Relaxed structures from a DFT study of the C vacancy at the threading edge (a-type) dislocation in SiC (P63mc)

They can include metastable forms and reference structures, such as a clean host or a free molecule. Learned potentials proposed many of the starting structures, and made any amorphous part.

The defect in the dipole's cell (C239Si240, charge +1, net moment 1 μB), relaxed in r2SCAN:
479
Lattice="13.9724 -16.1839 0.0157 16.7774 16.1839 -0.0009 0 0 10.0766" pbc="T T T"
Si 8.996 -8.576 0.009
Si 7.482 -5.981 0.007
Si 3.01 -3.276 0.007
Si 8.899 -3.333 0.01
Si 11.845 -3.199 0.007
Si 9.938 -0.522 0.006
Si 19.132 -0.257 0.033
Si 23.34 -0.301 0.047
Si 4.055 2.112 0.01
Si 7.647 2.103 0.021
Si 19.822 2.548 0.019
Si 22.565 2.513 0.022
Si 24.186 5.045 0.013
Si 18.189 5.111 0.009
Si 21.188 5.178 0.021
Si 19.655 7.714 0.008
Si 22.727 7.673 0.009
Si 21.202 10.238 0.004
Si 18.176 10.337 0.002
Si 4.804 -0.776 0.077
Si 7.107 -0.802 0.111
C 18.779 -0.124 1.835
C 14.856 -13.965 1.899
C 10.436 -11.251 1.892
C 13.503 -11.273 1.898
C 16.635 -11.308 1.905
C 8.995 -8.605 1.888
C 12.039 -8.605 1.893
C 15.118 -8.586 1.898
C 18.236 -8.556 1.9
C 21.332 -8.525 1.901
C 7.481 -6.018 1.879
C 10.499 -5.967 1.888
C 13.526 -5.905 1.893
C 16.613 -5.844 1.893
C 19.758 -5.711 1.895
C 22.892 -5.728 1.892
C 5.956 -3.479 1.85
C 8.901 -3.365 1.886
C 3.023 -3.272 1.888
C 11.845 -3.225 1.896
C 14.875 -3.166 1.895
C 18.001 -3.058 1.896
C 24.627 -3.074 1.893
C 21.378 -2.88 1.896
C 7.287 -0.755 1.939
C 4.674 -0.686 1.927
C 1.841 -0.495 1.874
C 10.023 -0.542 1.885
C 12.951 -0.454 1.889
C 15.939 -0.392 1.892
C 26.561 -0.413 1.897
C 29.605 -0.445 1.896
C 23.5 -0.325 1.943
C 4.115 2.098 1.895
C 7.508 2.063 1.903
C 10.77 2.22 1.892
C 13.868 2.302 1.884
C 25.516 2.308 1.884
C 28.53 2.252 1.893
C 16.83 2.408 1.868
C 22.577 2.431 1.895
C 19.763 2.508 1.888
C 5.823 4.824 1.889
C 8.976 4.897 1.897
C 12.099 4.982 1.89
C 15.154 5.04 1.884
C 24.188 5.005 1.889
C 18.17 5.082 1.885
C 21.185 5.106 1.891
C 22.722 7.633 1.883
C 10.466 7.687 1.887
C 13.563 7.701 1.885
C 16.618 7.706 1.885
C 19.655 7.676 1.884
C 21.2 10.206 1.877
C 18.18 10.321 1.884
C 12.058 10.39 1.881
C 15.143 10.372 1.884
C 16.822 13.027 1.886
C 13.772 13.06 1.884
Si 13.227 -14.859 2.526
Si 11.93 -12.158 2.526
Si 15.026 -12.181 2.523
Si 10.502 -9.491 2.527
Si 13.567 -9.492 2.525
Si 16.673 -9.489 2.522
Si 19.79 -9.501 2.519
Si 8.996 -6.867 2.526
Si 5.946 -6.832 2.525
Si 12.026 -6.838 2.525
Si 15.089 -6.786 2.522
Si 18.21 -6.706 2.516
Si 21.324 -6.663 2.515
Si 4.449 -4.259 2.517
Si 7.451 -4.301 2.517
Si 10.414 -4.215 2.523
Si 13.401 -4.121 2.522
Si 16.494 -4.042 2.519
Si 26.145 -4.008 2.523
Si 22.959 -3.89 2.504
Si 19.712 -3.833 2.51
Si 5.972 -1.779 2.512
Si 8.719 -1.619 2.522
Si 3.192 -1.511 2.533
Si 11.555 -1.439 2.52
Si 14.527 -1.379 2.514
Si 17.592 -1.286 2.511
Si 24.951 -1.304 2.514
Si 28.026 -1.348 2.523
Si 5.727 0.967 2.469
Si 9.28 1.181 2.504
Si 2.382 1.253 2.504
Si 12.426 1.324 2.512
Si 15.453 1.395 2.512
Si 26.948 1.361 2.524
Si 23.967 1.454 2.521
Si 18.359 1.558 2.497
Si 4.215 3.916 2.498
Si 7.421 3.901 2.498
Si 10.589 4.025 2.508
Si 13.676 4.096 2.514
Si 25.659 4.077 2.524
Si 16.692 4.166 2.515
Si 19.696 4.237 2.536
Si 22.651 4.18 2.539
Si 8.928 6.733 2.509
Si 24.229 6.747 2.528
Si 12.033 6.786 2.513
Si 15.1 6.811 2.518
Si 18.137 6.823 2.525
Si 21.183 6.824 2.53
Si 19.668 9.402 2.524
Si 10.477 9.51 2.505
Si 13.59 9.485 2.513
Si 16.645 9.462 2.52
Si 15.265 12.142 2.516
Si 18.271 12.071 2.521
Si 17.074 14.801 2.514
Si 21.761 -1.035 2.679
Si 21.133 1.517 2.652
C 5.954 -1.868 4.328
C 13.273 -14.864 4.426
C 11.951 -12.165 4.422
C 15.044 -12.185 4.423
C 10.512 -9.496 4.418
C 13.577 -9.497 4.421
C 16.679 -9.491 4.425
C 19.793 -9.513 4.428
C 9 -6.877 4.408
C 5.943 -6.84 4.405
C 12.027 -6.848 4.416
C 15.089 -6.79 4.422
C 18.211 -6.713 4.424
C 21.325 -6.672 4.425
C 4.442 -4.287 4.389
C 7.452 -4.332 4.393
C 10.412 -4.241 4.406
C 13.384 -4.133 4.417
C 16.483 -4.04 4.424
C 26.157 -4.006 4.426
C 22.965 -3.897 4.421
C 19.703 -3.839 4.42
C 8.748 -1.698 4.402
C 3.235 -1.532 4.407
C 11.519 -1.466 4.414
C 14.493 -1.4 4.41
C 28.072 -1.36 4.42
C 17.594 -1.299 4.399
C 24.991 -1.311 4.407
C 5.666 1.054 4.415
C 9.255 1.18 4.421
C 2.418 1.258 4.415
C 12.376 1.312 4.418
C 15.401 1.384 4.416
C 26.994 1.357 4.423
C 24.028 1.493 4.411
C 18.3 1.585 4.402
C 4.219 3.926 4.409
C 7.412 3.874 4.412
C 10.575 4.013 4.413
C 13.656 4.081 4.414
C 25.681 4.08 4.419
C 16.671 4.161 4.412
C 19.671 4.248 4.412
C 22.669 4.192 4.416
C 8.921 6.719 4.413
C 24.236 6.748 4.413
C 12.026 6.777 4.413
C 15.092 6.805 4.412
C 18.125 6.823 4.409
C 21.179 6.823 4.408
C 19.663 9.393 4.402
C 10.477 9.504 4.411
C 13.592 9.482 4.411
C 16.647 9.459 4.408
C 15.284 12.135 4.408
C 18.287 12.061 4.401
C 17.122 14.786 4.41
C 21.138 1.555 4.466
Si 14.89 -13.969 5.047
Si 13.52 -11.278 5.045
Si 16.641 -11.314 5.038
Si 10.455 -11.249 5.05
Si 8.999 -8.607 5.047
Si 12.044 -8.611 5.045
Si 15.119 -8.593 5.042
Si 18.234 -8.574 5.04
Si 21.332 -8.547 5.04
Si 7.477 -6.035 5.045
Si 10.494 -5.982 5.045
Si 13.515 -5.915 5.043
Si 16.603 -5.851 5.041
Si 19.752 -5.751 5.035
Si 22.901 -5.754 5.039
Si 5.951 -3.526 5.047
Si 8.891 -3.423 5.049
Si 3.048 -3.287 5.036
Si 11.814 -3.242 5.042
Si 14.84 -3.177 5.041
Si 17.977 -3.065 5.047
Si 24.651 -3.073 5.05
Si 21.366 -3.006 5.009
Si 4.789 -0.705 5.002
Si 12.883 -0.464 5.048
Si 7.494 2.018 5.036
Si 4.115 2.111 5.021
Si 10.741 2.213 5.037
Si 28.573 2.249 5.05
Si 13.825 2.294 5.043
Si 5.821 4.808 5.027
Si 8.966 4.87 5.024
Si 12.085 4.971 5.033
Si 15.139 5.036 5.04
Si 18.155 5.089 5.047
Si 21.18 5.101 5.043
Si 22.719 7.627 5.046
Si 10.465 7.67 5.028
Si 13.562 7.696 5.035
Si 16.615 7.705 5.04
Si 19.652 7.672 5.043
Si 21.197 10.193 5.042
Si 18.19 10.315 5.038
Si 12.069 10.387 5.031
Si 15.155 10.368 5.035
Si 16.856 13.018 5.036
Si 13.806 13.056 5.032
Si 7.263 -1.023 5.099
Si 9.952 -0.559 5.063
Si 1.92 -0.504 5.057
Si 15.85 -0.37 5.051
Si 26.647 -0.399 5.055
Si 29.673 -0.449 5.054
Si 23.727 -0.185 5.062
Si 18.67 -0.041 5.107
Si 25.568 2.335 5.06
Si 16.786 2.418 5.057
Si 22.582 2.447 5.056
Si 19.752 2.517 5.052
Si 24.199 5.014 5.051
C 14.874 -13.964 6.941
C 13.509 -11.267 6.934
C 16.632 -11.303 6.934
C 10.446 -11.242 6.935
C 9.006 -8.582 6.927
C 12.042 -8.594 6.932
C 15.117 -8.583 6.935
C 18.235 -8.569 6.938
C 21.333 -8.537 6.938
C 7.484 -6.003 6.919
C 10.493 -5.948 6.926
C 13.519 -5.895 6.932
C 16.611 -5.843 6.937
C 19.749 -5.73 6.932
C 22.879 -5.719 6.937
C 5.952 -3.501 6.908
C 8.867 -3.351 6.915
C 3.041 -3.284 6.905
C 11.81 -3.218 6.926
C 14.854 -3.161 6.93
C 17.995 -3.065 6.936
C 24.601 -3.056 6.939
C 21.306 -2.815 6.902
C 5.131 -0.785 6.876
C 6.768 -0.808 6.89
C 2.04 -0.509 6.938
C 9.799 -0.546 6.94
C 12.859 -0.462 6.932
C 15.894 -0.404 6.926
C 26.608 -0.412 6.938
C 29.686 -0.449 6.94
C 18.921 -0.296 6.899
C 23.543 -0.328 6.89
C 4.112 2.116 6.925
C 7.582 2.094 6.934
C 10.789 2.235 6.933
C 13.867 2.301 6.932
C 25.531 2.314 6.942
C 28.552 2.253 6.938
C 16.857 2.376 6.936
C 22.636 2.541 6.917
C 19.739 2.575 6.917
C 5.831 4.804 6.928
C 8.992 4.908 6.92
C 12.105 4.993 6.925
C 15.161 5.038 6.927
C 18.16 5.112 6.925
C 24.209 5.05 6.93
C 21.184 5.163 6.913
C 10.467 7.693 6.923
C 13.566 7.71 6.925
C 16.615 7.723 6.923
C 19.649 7.703 6.918
C 22.724 7.663 6.921
C 21.197 10.217 6.915
C 18.184 10.333 6.917
C 12.054 10.404 6.924
C 15.148 10.385 6.922
C 16.85 13.031 6.918
C 13.783 13.069 6.92
Si 21.308 -4.772 7.549
Si 4.578 -2.495 7.547
Si 19.492 -2.054 7.544
Si 23.079 -2.072 7.548
Si 7.387 5.78 7.549
Si 16.529 -13.107 7.568
Si 13.368 -13.044 7.569
Si 11.996 -10.364 7.567
Si 15.087 -10.386 7.564
Si 18.23 -10.427 7.563
Si 8.966 -10.314 7.571
Si 7.488 -7.716 7.567
Si 10.521 -7.703 7.566
Si 13.567 -7.687 7.563
Si 16.66 -7.667 7.561
Si 19.775 -7.608 7.56
Si 22.875 -7.581 7.562
Si 5.956 -5.185 7.565
Si 8.96 -5.097 7.569
Si 11.963 -5.004 7.563
Si 15.018 -4.962 7.561
Si 18.126 -4.882 7.557
Si 24.493 -4.858 7.561
Si 7.339 -2.547 7.571
Si 10.24 -2.329 7.564
Si 13.247 -2.253 7.561
Si 16.316 -2.193 7.559
Si 26.266 -2.189 7.565
Si 3.76 0.342 7.566
Si 8.082 0.339 7.585
Si 0.57 0.449 7.56
Si 11.221 0.457 7.568
Si 14.273 0.523 7.568
Si 28.227 0.488 7.574
Si 17.263 0.62 7.576
Si 25.185 0.56 7.579
Si 20.111 0.898 7.556
Si 22.321 0.85 7.555
Si 5.84 2.931 7.567
Si 9.12 3.098 7.555
Si 12.269 3.201 7.559
Si 27.088 3.183 7.575
Si 15.308 3.268 7.568
Si 24.13 3.326 7.578
Si 18.255 3.387 7.575
Si 21.195 3.473 7.57
Si 10.517 5.869 7.551
Si 13.611 5.924 7.557
Si 16.644 5.973 7.564
Si 19.662 5.988 7.568
Si 22.716 5.952 7.57
Si 21.19 8.506 7.564
Si 12.022 8.603 7.551
Si 15.101 8.613 7.557
Si 18.145 8.589 7.56
Si 19.729 11.156 7.558
Si 13.639 11.288 7.552
Si 16.708 11.261 7.555
Si 18.427 13.901 7.555
Si 15.388 13.961 7.552
C 7.491 -7.702 9.447
C 5.96 -5.154 9.436
C 4.521 -2.48 9.429
C 7.397 -2.503 9.437
C 3.569 0.371 9.434
C 8.28 0.38 9.442
C 11.335 0.48 9.449
C 17.422 0.614 9.444
C 22.037 0.836 9.448
C 20.405 0.876 9.443
C 15.355 3.278 9.447
C 18.301 3.379 9.445
C 21.202 3.51 9.439
C 16.659 5.973 9.449
C 19.667 6.001 9.446
C 22.719 5.964 9.447
C 21.195 8.517 9.445
C 12.02 8.611 9.449
C 15.1 8.619 9.449
C 18.142 8.595 9.447
C 19.716 11.162 9.447
C 13.621 11.296 9.447
C 16.691 11.271 9.449
C 18.375 13.913 9.446
C 15.338 13.969 9.447
C 14.44 -15.723 9.459
C 16.498 -13.097 9.471
C 13.327 -13.036 9.463
C 11.98 -10.358 9.459
C 15.075 -10.378 9.465
C 18.23 -10.424 9.469
C 8.952 -10.315 9.453
C 10.521 -7.697 9.454
C 13.568 -7.677 9.46
C 16.665 -7.659 9.463
C 19.775 -7.589 9.465
C 22.875 -7.568 9.465
C 8.977 -5.079 9.451
C 11.98 -4.986 9.457
C 15.037 -4.947 9.459
C 18.141 -4.868 9.459
C 24.479 -4.851 9.459
C 21.308 -4.748 9.457
C 10.293 -2.303 9.453
C 13.302 -2.235 9.457
C 16.374 -2.178 9.46
C 26.215 -2.182 9.462
C 19.561 -2.053 9.467
C 23.026 -2.077 9.457
C 14.376 0.536 9.454
C 25.033 0.548 9.469
C 28.135 0.492 9.462
C 5.845 2.893 9.465
C 9.155 3.116 9.463
C 12.313 3.216 9.455
C 27.045 3.187 9.457
C 24.093 3.315 9.451
C 7.389 5.788 9.456
C 10.529 5.883 9.455
C 13.626 5.933 9.45
Si 14.824 -13.959 10.086
Si 13.489 -11.261 10.085
Si 16.615 -11.299 10.085
Si 10.424 -11.235 10.086
Si 12.035 -8.588 10.083
Si 15.112 -8.577 10.081
Si 18.233 -8.565 10.078
Si 21.332 -8.531 10.079
Si 10.499 -5.941 10.083
Si 13.527 -5.885 10.08
Si 16.617 -5.835 10.075
Si 19.748 -5.73 10.071
Si 22.883 -5.722 10.069
Si 5.952 -3.438 10.065
Si 14.887 -3.146 10.079
Si 18.023 -3.048 10.071
Si 24.582 -3.048 10.072
Si 21.315 -2.878 10.071
Si 1.91 -0.498 10.068
Si 12.947 -0.444 10.08
Si 15.999 -0.384 10.081
Si 26.516 -0.404 10.086
Si 29.606 -0.44 10.087
Si 10.843 2.248 10.078
Si 13.923 2.315 10.076
Si 25.474 2.32 10.084
Si 28.502 2.26 10.085
Si 16.919 2.388 10.071
Si 5.831 4.802 10.067
Si 9.008 4.921 10.074
Si 12.127 5.004 10.074
Si 15.183 5.05 10.076
Si 10.476 7.699 10.067
Si 13.573 7.717 10.072
Si 16.623 7.724 10.079
Si 12.051 10.409 10.065
Si 15.141 10.39 10.073
Si 16.817 13.041 10.076
Si 13.755 13.077 10.07

The defect in the dipole's cell (C239Si240, charge +2), relaxed in r2SCAN:
479
Lattice="13.9724 -16.1839 0.0157 16.7774 16.1839 -0.0009 0 0 10.0766" pbc="T T T"
Si 19.75 -5.734 0.015
Si 3.009 -3.272 0.006
Si 8.899 -3.331 0.009
Si 11.843 -3.203 0.008
Si 9.939 -0.523 0.006
Si 26.516 -0.41 0.013
Si 23.371 -0.301 0.016
Si 4.05 2.11 0.013
Si 7.65 2.102 0.025
Si 10.849 2.245 0.003
Si 9.012 4.919 0.003
Si 16.815 13.043 0.001
Si 4.804 -0.773 0.077
Si 7.108 -0.8 0.111
C 5.956 -3.475 1.849
C 18.756 -0.126 1.806
C 14.844 -13.967 1.902
C 10.424 -11.256 1.89
C 13.493 -11.278 1.899
C 16.63 -11.31 1.91
C 8.994 -8.602 1.883
C 12.034 -8.61 1.893
C 15.114 -8.592 1.902
C 18.235 -8.556 1.909
C 21.334 -8.524 1.912
C 7.482 -6.013 1.876
C 10.499 -5.967 1.887
C 13.525 -5.91 1.896
C 16.611 -5.849 1.9
C 19.759 -5.7 1.915
C 22.888 -5.717 1.909
C 8.903 -3.364 1.885
C 3.022 -3.268 1.887
C 11.846 -3.227 1.897
C 14.875 -3.17 1.899
C 17.997 -3.061 1.905
C 24.622 -3.068 1.907
C 21.36 -2.827 1.903
C 7.29 -0.754 1.938
C 4.674 -0.683 1.927
C 1.837 -0.494 1.876
C 10.026 -0.542 1.885
C 12.956 -0.457 1.887
C 15.942 -0.396 1.885
C 26.548 -0.415 1.9
C 29.596 -0.446 1.898
C 23.497 -0.304 1.898
C 4.11 2.098 1.899
C 7.512 2.063 1.906
C 10.782 2.217 1.895
C 28.511 2.247 1.895
C 13.885 2.296 1.884
C 25.492 2.305 1.887
C 16.851 2.402 1.867
C 19.763 2.535 1.885
C 22.578 2.468 1.888
C 5.823 4.823 1.896
C 8.982 4.895 1.903
C 12.108 4.979 1.892
C 15.165 5.035 1.881
C 24.189 5.016 1.876
C 18.173 5.088 1.872
C 21.185 5.129 1.873
C 22.724 7.642 1.876
C 10.468 7.688 1.895
C 13.567 7.698 1.887
C 16.619 7.707 1.881
C 19.654 7.686 1.877
C 21.2 10.211 1.874
C 18.178 10.325 1.882
C 12.058 10.391 1.889
C 15.142 10.372 1.885
C 16.819 13.028 1.887
C 13.768 13.06 1.889
Si 13.212 -14.862 2.528
Si 11.92 -12.164 2.527
Si 15.019 -12.184 2.526
Si 10.498 -9.495 2.525
Si 13.563 -9.498 2.528
Si 16.671 -9.492 2.529
Si 19.791 -9.502 2.528
Si 8.997 -6.864 2.523
Si 5.947 -6.82 2.521
Si 12.024 -6.843 2.526
Si 15.087 -6.794 2.527
Si 18.212 -6.706 2.53
Si 21.323 -6.66 2.532
Si 4.449 -4.252 2.515
Si 7.452 -4.296 2.516
Si 10.413 -4.216 2.523
Si 13.398 -4.127 2.525
Si 16.49 -4.053 2.526
Si 26.146 -4.007 2.533
Si 22.963 -3.88 2.537
Si 19.711 -3.817 2.541
Si 5.973 -1.775 2.512
Si 8.72 -1.619 2.523
Si 3.19 -1.507 2.534
Si 11.555 -1.442 2.52
Si 14.524 -1.387 2.513
Si 17.578 -1.301 2.503
Si 24.944 -1.302 2.532
Si 28.018 -1.349 2.531
Si 5.72 0.971 2.472
Si 9.286 1.181 2.506
Si 2.373 1.254 2.507
Si 12.436 1.32 2.512
Si 15.467 1.388 2.504
Si 23.948 1.449 2.519
Si 26.929 1.354 2.527
Si 18.375 1.548 2.481
Si 21.144 1.52 2.497
Si 4.213 3.916 2.503
Si 7.424 3.901 2.503
Si 10.595 4.024 2.511
Si 13.684 4.092 2.512
Si 25.651 4.073 2.522
Si 16.702 4.165 2.506
Si 22.651 4.222 2.516
Si 19.701 4.274 2.514
Si 8.929 6.733 2.517
Si 12.036 6.785 2.517
Si 15.104 6.81 2.516
Si 18.137 6.834 2.516
Si 21.183 6.85 2.52
Si 24.231 6.759 2.52
Si 19.666 9.414 2.52
Si 10.477 9.513 2.518
Si 13.59 9.484 2.517
Si 16.645 9.466 2.519
Si 15.263 12.144 2.519
Si 18.27 12.077 2.521
Si 17.069 14.803 2.517
Si 21.854 -1.025 2.614
C 5.953 -1.865 4.328
C 13.244 -14.866 4.428
C 11.933 -12.173 4.422
C 15.034 -12.187 4.426
C 10.501 -9.509 4.416
C 13.569 -9.505 4.423
C 16.677 -9.493 4.431
C 19.794 -9.514 4.437
C 8.998 -6.878 4.406
C 12.023 -6.856 4.417
C 5.944 -6.829 4.4
C 15.085 -6.798 4.427
C 18.214 -6.71 4.437
C 21.325 -6.672 4.44
C 4.441 -4.281 4.387
C 7.453 -4.327 4.391
C 10.411 -4.242 4.406
C 13.382 -4.14 4.419
C 16.48 -4.052 4.431
C 26.162 -4.01 4.435
C 22.968 -3.905 4.448
C 19.72 -3.812 4.447
C 8.746 -1.695 4.402
C 3.231 -1.528 4.408
C 11.518 -1.468 4.414
C 14.485 -1.407 4.409
C 28.06 -1.357 4.426
C 17.56 -1.325 4.392
C 24.979 -1.298 4.425
C 21.961 -1.219 4.428
C 5.663 1.055 4.417
C 9.27 1.181 4.423
C 2.405 1.259 4.418
C 12.408 1.308 4.417
C 26.929 1.347 4.422
C 15.472 1.376 4.409
C 23.854 1.431 4.409
C 18.477 1.534 4.391
C 4.216 3.925 4.413
C 7.416 3.874 4.417
C 10.586 4.011 4.416
C 13.675 4.074 4.413
C 16.706 4.14 4.404
C 25.648 4.055 4.416
C 22.649 4.226 4.392
C 19.701 4.262 4.389
C 8.924 6.717 4.421
C 12.033 6.772 4.417
C 15.104 6.793 4.41
C 18.135 6.819 4.401
C 24.23 6.751 4.406
C 21.179 6.851 4.397
C 19.661 9.403 4.397
C 10.479 9.5 4.423
C 13.596 9.475 4.415
C 16.65 9.456 4.406
C 15.285 12.134 4.411
C 18.285 12.066 4.4
C 17.115 14.788 4.412
Si 14.873 -13.971 5.049
Si 10.438 -11.265 5.047
Si 13.508 -11.286 5.046
Si 16.636 -11.317 5.043
Si 8.998 -8.606 5.044
Si 12.037 -8.62 5.045
Si 15.115 -8.601 5.046
Si 18.235 -8.575 5.049
Si 7.479 -6.028 5.042
Si 10.493 -5.984 5.044
Si 13.513 -5.923 5.045
Si 16.601 -5.863 5.049
Si 5.951 -3.521 5.046
Si 8.891 -3.419 5.049
Si 3.047 -3.282 5.035
Si 11.813 -3.246 5.044
Si 14.839 -3.189 5.045
Si 4.787 -0.702 5.003
Si 12.879 -0.47 5.05
Si 7.498 2.021 5.04
Si 4.109 2.112 5.025
Si 10.755 2.213 5.039
Si 28.535 2.241 5.05
Si 13.857 2.291 5.041
Si 16.864 2.403 5.049
Si 22.508 2.52 5.038
Si 19.891 2.561 5.028
Si 5.82 4.807 5.033
Si 8.97 4.869 5.029
Si 12.094 4.967 5.035
Si 15.155 5.024 5.037
Si 24.2 5.023 5.045
Si 18.168 5.09 5.04
Si 21.184 5.151 5.037
Si 22.723 7.645 5.041
Si 10.468 7.667 5.036
Si 13.568 7.69 5.037
Si 16.619 7.704 5.037
Si 19.65 7.69 5.038
Si 21.197 10.202 5.039
Si 18.187 10.323 5.036
Si 12.071 10.383 5.039
Si 15.155 10.367 5.037
Si 16.853 13.022 5.037
Si 13.806 13.056 5.036
Si 21.332 -8.547 5.05
Si 22.901 -5.755 5.056
Si 19.757 -5.738 5.05
Si 17.981 -3.092 5.055
Si 24.655 -3.073 5.056
Si 21.399 -2.929 5.082
Si 7.259 -1.018 5.098
Si 9.951 -0.559 5.065
Si 1.914 -0.503 5.059
Si 29.66 -0.453 5.057
Si 15.834 -0.385 5.053
Si 26.608 -0.421 5.053
Si 23.53 -0.326 5.061
Si 18.599 -0.109 5.142
Si 25.479 2.299 5.054
C 14.863 -13.968 6.943
C 10.433 -11.253 6.931
C 13.499 -11.274 6.936
C 16.627 -11.307 6.938
C 9.001 -8.584 6.923
C 12.035 -8.601 6.932
C 15.113 -8.59 6.939
C 18.234 -8.574 6.947
C 21.335 -8.542 6.949
C 7.483 -5.999 6.916
C 10.491 -5.95 6.925
C 13.516 -5.902 6.935
C 16.609 -5.852 6.945
C 5.952 -3.498 6.907
C 3.04 -3.28 6.904
C 8.867 -3.35 6.915
C 11.809 -3.221 6.927
C 14.853 -3.169 6.933
C 17.994 -3.076 6.944
C 24.603 -3.063 6.949
C 5.13 -0.783 6.877
C 6.767 -0.806 6.891
C 2.037 -0.509 6.94
C 9.8 -0.547 6.942
C 12.861 -0.468 6.933
C 29.682 -0.453 6.943
C 15.898 -0.415 6.927
C 26.607 -0.422 6.941
C 18.942 -0.324 6.9
C 23.568 -0.338 6.929
C 4.108 2.116 6.928
C 7.587 2.093 6.938
C 10.801 2.231 6.934
C 28.533 2.243 6.937
C 13.888 2.292 6.929
C 25.504 2.296 6.932
C 16.889 2.361 6.922
C 22.606 2.534 6.894
C 19.781 2.557 6.889
C 5.832 4.801 6.935
C 8.998 4.905 6.925
C 12.116 4.986 6.926
C 15.176 5.029 6.922
C 24.2 5.047 6.921
C 18.174 5.105 6.915
C 21.185 5.171 6.905
C 10.472 7.688 6.931
C 13.573 7.703 6.926
C 16.621 7.718 6.919
C 19.65 7.709 6.912
C 22.724 7.67 6.915
C 21.197 10.223 6.912
C 18.184 10.336 6.915
C 12.057 10.398 6.931
C 15.15 10.381 6.924
C 16.849 13.031 6.92
C 13.784 13.064 6.925
C 19.751 -5.736 6.95
C 22.88 -5.726 6.955
C 21.307 -2.867 6.971
Si 4.577 -2.492 7.546
Si 18.275 3.38 7.549
Si 13.355 -13.051 7.569
Si 16.522 -13.11 7.571
Si 11.988 -10.372 7.566
Si 15.08 -10.393 7.567
Si 18.228 -10.431 7.57
Si 8.963 -10.316 7.566
Si 7.49 -7.71 7.563
Si 10.519 -7.705 7.565
Si 13.563 -7.695 7.566
Si 16.657 -7.677 7.568
Si 19.775 -7.612 7.571
Si 22.877 -7.585 7.574
Si 5.956 -5.18 7.563
Si 8.96 -5.095 7.568
Si 11.962 -5.008 7.564
Si 15.016 -4.973 7.565
Si 18.126 -4.898 7.567
Si 24.494 -4.865 7.57
Si 21.31 -4.776 7.58
Si 7.338 -2.544 7.57
Si 10.24 -2.33 7.565
Si 13.246 -2.26 7.563
Si 16.317 -2.211 7.564
Si 26.266 -2.195 7.571
Si 19.509 -2.1 7.559
Si 23.086 -2.086 7.577
Si 3.757 0.342 7.568
Si 8.082 0.34 7.588
Si 0.564 0.445 7.562
Si 11.222 0.454 7.57
Si 14.273 0.515 7.569
Si 25.174 0.533 7.575
Si 28.217 0.477 7.573
Si 17.26 0.607 7.575
Si 22.343 0.832 7.554
Si 20.126 0.877 7.551
Si 5.839 2.93 7.572
Si 9.125 3.096 7.559
Si 12.279 3.196 7.559
Si 27.07 3.17 7.567
Si 15.324 3.26 7.559
Si 24.125 3.321 7.556
Si 21.201 3.489 7.574
Si 7.389 5.777 7.556
Si 10.522 5.865 7.556
Si 13.619 5.919 7.556
Si 16.651 5.971 7.557
Si 19.664 6.001 7.561
Si 22.719 5.964 7.563
Si 21.191 8.516 7.559
Si 12.025 8.598 7.556
Si 15.103 8.611 7.556
Si 18.145 8.596 7.557
Si 19.729 11.161 7.556
Si 13.64 11.284 7.556
Si 16.707 11.264 7.556
Si 18.425 13.903 7.556
Si 15.386 13.959 7.555
C 8.949 -10.314 9.447
C 7.491 -7.698 9.442
C 5.961 -5.152 9.434
C 8.978 -5.078 9.45
C 4.521 -2.478 9.429
C 7.398 -2.502 9.436
C 3.566 0.37 9.436
C 8.284 0.379 9.443
C 17.426 0.603 9.438
C 22.044 0.845 9.442
C 20.407 0.874 9.439
C 15.371 3.269 9.442
C 24.088 3.315 9.436
C 18.312 3.374 9.426
C 21.202 3.522 9.433
C 16.666 5.971 9.441
C 19.668 6.009 9.436
C 22.72 5.972 9.437
C 21.196 8.522 9.44
C 15.102 8.616 9.448
C 18.142 8.599 9.443
C 19.715 11.165 9.445
C 16.689 11.272 9.449
C 18.374 13.914 9.447
C 15.335 13.967 9.45
C 14.435 -15.726 9.461
C 16.491 -13.1 9.474
C 13.315 -13.042 9.464
C 11.972 -10.364 9.458
C 15.069 -10.384 9.468
C 18.229 -10.427 9.476
C 10.52 -7.698 9.453
C 13.564 -7.683 9.462
C 16.662 -7.665 9.469
C 19.775 -7.591 9.478
C 22.878 -7.57 9.478
C 11.98 -4.989 9.458
C 15.036 -4.954 9.463
C 18.141 -4.874 9.47
C 24.479 -4.854 9.471
C 21.31 -4.756 9.486
C 10.294 -2.304 9.454
C 13.303 -2.24 9.459
C 16.373 -2.186 9.463
C 26.213 -2.186 9.47
C 19.557 -2.062 9.474
C 23.03 -2.081 9.476
C 11.34 0.476 9.45
C 14.382 0.529 9.453
C 25.04 0.548 9.465
C 28.129 0.487 9.463
C 5.846 2.891 9.469
C 9.162 3.113 9.466
C 12.325 3.21 9.456
C 27.03 3.179 9.454
C 7.392 5.784 9.463
C 10.536 5.879 9.46
C 13.636 5.927 9.45
C 12.024 8.607 9.454
C 13.621 11.293 9.452
Si 14.816 -13.963 10.088
Si 13.481 -11.267 10.086
Si 16.611 -11.303 10.089
Si 10.418 -11.24 10.083
Si 8.996 -8.574 10.081
Si 12.031 -8.593 10.084
Si 15.108 -8.584 10.085
Si 18.232 -8.57 10.087
Si 21.334 -8.533 10.09
Si 7.483 -5.976 10.081
Si 10.499 -5.941 10.083
Si 13.525 -5.891 10.083
Si 16.615 -5.844 10.082
Si 22.884 -5.725 10.087
Si 5.952 -3.434 10.064
Si 14.883 -3.155 10.082
Si 18.019 -3.061 10.079
Si 24.586 -3.054 10.086
Si 21.318 -2.888 10.078
Si 1.907 -0.497 10.07
Si 12.946 -0.45 10.079
Si 15.994 -0.397 10.074
Si 29.603 -0.443 10.089
Si 19.127 -0.279 10.084
Si 13.931 2.309 10.073
Si 25.468 2.311 10.08
Si 28.492 2.253 10.085
Si 16.929 2.38 10.061
Si 22.567 2.525 10.073
Si 19.827 2.554 10.069
Si 5.831 4.8 10.073
Si 12.133 5 10.075
Si 15.19 5.046 10.072
Si 18.193 5.116 10.071
Si 24.187 5.052 10.077
Si 21.19 5.198 10.083
Si 10.479 7.697 10.075
Si 13.576 7.714 10.074
Si 16.625 7.727 10.075
Si 19.654 7.726 10.077
Si 22.729 7.684 10.078
Si 21.202 10.245 10.078
Si 18.175 10.343 10.077
Si 12.052 10.406 10.072
Si 15.141 10.39 10.075
Si 13.755 13.074 10.075
